Relaxed surfaces of K2SSeH2 (Pm)

Miller indices refer to the conventional cell with roughly a = 6.7 Å, b = 5.0 Å, c = 4.4 Å, beta = 101.1°. A slab's termination, or an adsorbate's site, needn't be the most stable one. Unless it was free, the lattice is the bulk crystal's, which may come from another functional.

A (100) slab (4 H, 4 K, 2 S and 2 Se atoms), relaxed in r2SCAN+rVV10 with the first 6 atoms held:
12
Lattice="4.3482 0 0 0 5.0195 0 0 0 27.2032" pbc="T T F"
K 3.721 0 11.855
Se 1.514 2.51 11.968
H 2.642 2.51 12.911
H 2.011 0 14.292
S 3.037 0 15.166
K 0.798 2.51 15.236
H 3.654 0 7.587
S 0.086 0 8.681
K 2.219 2.51 8.753
K 2.339 0 18.327
Se 0.13 2.51 18.474
H 1.085 2.51 19.588

A (010) slab (12 H, 12 K, 6 S and 6 Se atoms), relaxed in r2SCAN+rVV10:
36
Lattice="6.6445 0 0 -1.7273 8.5231 0 0 0 30.6186" pbc="T T F"
H 2.439 0.843 7.217
Se 2.928 2.128 7.727
K -0.424 2.119 7.973
H -0.71 5.488 9.947
K 3.313 0.034 10.267
K 2.578 4.163 10.254
S 6.611 0.007 10.385
S -0.783 4.205 10.35
H 0.627 1.177 10.484
H 1.323 5.124 12.719
Se 2.085 6.382 12.735
Se 2.808 2.124 12.809
K -1.273 6.412 12.787
H 2.111 0.83 12.853
K 6.105 2.176 12.857
H 0.708 1.169 15.304
K 2.563 4.241 15.312
S -0.815 4.256 15.33
H -0.156 5.431 15.315
S -1.678 8.518 15.289
K 1.7 8.503 15.306
K -0.409 2.151 17.831
H 1.248 5.091 17.765
Se 1.944 6.385 17.809
K 5.241 6.438 17.762
H 2.187 0.863 17.9
Se 2.949 2.121 17.883
H -0.237 5.439 20.135
S 5.747 4.269 20.233
S -1.647 8.467 20.268
K 2.449 4.296 20.351
K 1.715 8.425 20.365
H 0.153 1.226 20.672
K -1.287 6.381 22.646
Se 2.064 6.39 22.891
H 1.575 5.104 23.401

A (100) slab (4 H, 4 K, 2 S and 2 Se atoms), relaxed in r2SCAN+rVV10 with the first 6 atoms held:
12
Lattice="4.3482 0 0 0 5.0195 0 0 0 25.4539" pbc="T T F"
H 3.331 0 10.218
S 0.008 0 11.092
K 2.118 2.51 11.162
K 3.721 0 14.292
Se 1.514 2.51 14.405
H 2.642 2.51 15.349
Se 2.89 2.51 7.836
K 0.723 0 7.864
H 3.903 2.51 8.902
H 2.045 0 16.633
S 3.001 0 17.582
K 0.788 2.51 17.689

A (011) slab (10 H, 10 K, 5 S and 5 Se atoms), relaxed in r2SCAN+rVV10 with the first 9 atoms held:
30
Lattice="6.641 0 0 0.8641 6.5881 0 0 0 30.4409" pbc="T T F"
H 6.808 3.639 12.915
H 2.477 4.827 14.277
K 5.169 5.651 15.138
K 1.358 2.222 15.186
Se 4.7 2.338 15.178
S 1.806 5.574 15.176
H 3.961 3.141 16.164
H 6.271 4.33 17.526
K 2.322 5.153 18.387
H 1.316 6.1 7.637
Se 3.671 3.374 8.567
K 6.982 3.293 8.665
S 6.604 0.036 8.776
K 3.322 0.083 8.783
H 2.986 4.118 9.636
H 5.353 5.329 11.073
K 4.189 2.739 11.908
Se 0.884 2.85 11.902
S 4.656 6.079 11.949
K 1.377 6.157 11.93
Se 1.845 1.832 18.433
S 5.58 5.084 18.4
K 5.145 1.731 18.481
H 1.164 2.658 19.441
H 3.397 3.826 20.675
S 2.746 4.567 21.593
K 6.099 4.617 21.558
K 2.326 1.228 21.733
Se 5.673 1.3 21.745
H 5.11 1.923 22.949

A (111) slab (10 H, 10 K, 5 S and 5 Se atoms), relaxed in r2SCAN+rVV10 with the first 12 atoms held:
30
Lattice="6.641 0 0 -2.9299 7.795 0 0 0 30.3003" pbc="T T F"
K 4.205 1.113 13.011
Se 0.906 1.222 13.052
H -1.317 3.86 13.271
H 0.167 1.541 14.283
K 1.375 4.249 14.397
S 4.653 4.164 14.399
K -1.572 7.102 15.757
Se 1.77 7.21 15.798
H 2.477 2.053 16.017
H 1.031 7.529 17.029
S 1.806 2.358 17.145
K 5.169 2.443 17.142
H -2.69 7.343 7.833
S 0.162 0.08 9.064
K 3.483 0.066 9.142
K 0.328 2.966 10.276
Se 3.65 3.113 10.25
H 1.673 5.54 10.669
H 3.038 3.248 11.581
S 0.831 5.93 11.647
K 4.213 6.039 11.659
H 6.24 0.305 18.576
K 2.245 5.294 18.635
Se -1.037 5.38 18.594
S 5.632 0.51 19.76
K 2.339 0.622 19.819
H -1.879 5.7 19.757
K -0.714 3.282 21.175
Se 2.618 3.448 21.349
H 2.413 3.925 22.716
